Relaxed structures: Hg0.5Mg0.5Te/CdTe on CdS0.1875Te0.8125(001)

Each layer is strained to the substrate's lattice, and an alloy is one quasirandom cell.

Bulk CdTe, strained in its (001) plane (CdTe), relaxed in r2SCAN+rVV10:
{"group": "I-4m2", "cell": {"a": 4.528, "c": 6.695}, "sites": [["Cd", "2a", 0, 0, 0], ["Te", "2d", 0, 0.5, 0.75]]}

A superlattice of the two layers (24 Cd, 12 Hg, 12 Mg and 48 Te atoms), relaxed in r2SCAN:
96
Lattice="9.0552 0 0 0 9.0552 0 0 0 39.937" pbc="T T T"
Mg 4.535 0.005 0.801
Mg 4.538 4.53 0.815
Mg 9.046 4.523 0.846
Hg 9.047 9.047 0.824
Te 2.271 4.525 2.417
Te 6.785 4.573 2.446
Te 6.747 9.027 2.478
Te 2.301 9.052 2.455
Hg 2.27 2.268 4.128
Hg 6.779 2.276 4.119
Hg 2.281 6.781 4.138
Mg 6.787 6.789 4.116
Te 4.525 2.293 5.826
Te 9.051 2.269 5.793
Te 4.575 6.746 5.791
Te 9.026 6.797 5.758
Hg 4.539 9.039 7.448
Mg 4.531 4.533 7.463
Hg 9.044 4.543 7.465
Hg 9.054 9.052 7.46
Te 6.745 4.532 9.132
Te 2.297 4.573 9.103
Te 2.269 9.022 9.136
Te 6.795 9.046 9.166
Mg 6.787 2.271 10.737
Hg 2.274 2.275 10.765
Mg 2.266 6.782 10.784
Mg 6.781 6.778 10.765
Te 4.582 2.272 12.43
Te 9.015 2.305 12.397
Te 9.047 6.736 12.366
Te 4.528 6.79 12.399
Mg 4.54 4.538 14.036
Hg 9.039 9.046 14.027
Mg 4.533 9.052 14.012
Mg 9.049 4.531 14.061
Te 2.272 4.529 15.634
Te 6.789 4.573 15.666
Te 6.745 9.015 15.691
Te 2.291 9.05 15.654
Hg 2.262 2.266 17.329
Hg 6.785 2.27 17.324
Hg 2.275 6.786 17.349
Mg 6.798 6.783 17.339
Te 4.523 2.267 19.02
Te 9.053 2.267 19.008
Te 4.572 6.791 18.997
Te 9.027 6.79 18.988
Cd 0 4.536 20.677
Cd 4.527 4.538 20.686
Cd 0.001 9.048 20.673
Cd 4.529 9.049 20.679
Te 2.261 4.532 22.355
Te 6.794 4.529 22.361
Te 2.263 9.052 22.35
Te 6.794 9.054 22.356
Cd 2.263 2.263 24.026
Cd 6.793 2.263 24.033
Cd 2.262 6.793 24.035
Cd 6.792 6.792 24.037
Te 0.002 2.263 25.708
Te 4.526 2.264 25.706
Te 0 6.792 25.712
Te 4.527 6.792 25.71
Cd 0 0.002 27.386
Cd 4.527 0.002 27.385
Cd 0 4.526 27.385
Cd 4.527 4.527 27.385
Te 2.263 0 29.062
Te 6.791 0.001 29.061
Te 2.264 4.527 29.062
Te 6.791 4.527 29.061
Cd 2.262 2.263 30.739
Cd 6.791 2.264 30.739
Cd 2.263 6.792 30.738
Cd 6.791 6.792 30.738
Te -0.001 2.262 32.417
Te 4.527 2.261 32.413
Te -0.001 6.792 32.417
Te 4.527 6.794 32.414
Cd 0 0 34.097
Cd 4.526 0 34.095
Cd -0.001 4.527 34.092
Cd 4.525 4.527 34.086
Te 2.263 0.002 35.775
Te 6.789 0 35.772
Te 2.266 4.525 35.767
Te 6.786 4.526 35.763
Cd 6.783 2.265 37.446
Cd 2.27 6.789 37.445
Cd 6.782 6.789 37.443
Cd 2.267 2.265 37.453
Te 4.528 2.269 39.142
Te 9.049 2.3 39.12
Te 9.053 6.742 39.112
Te 4.527 6.793 39.14
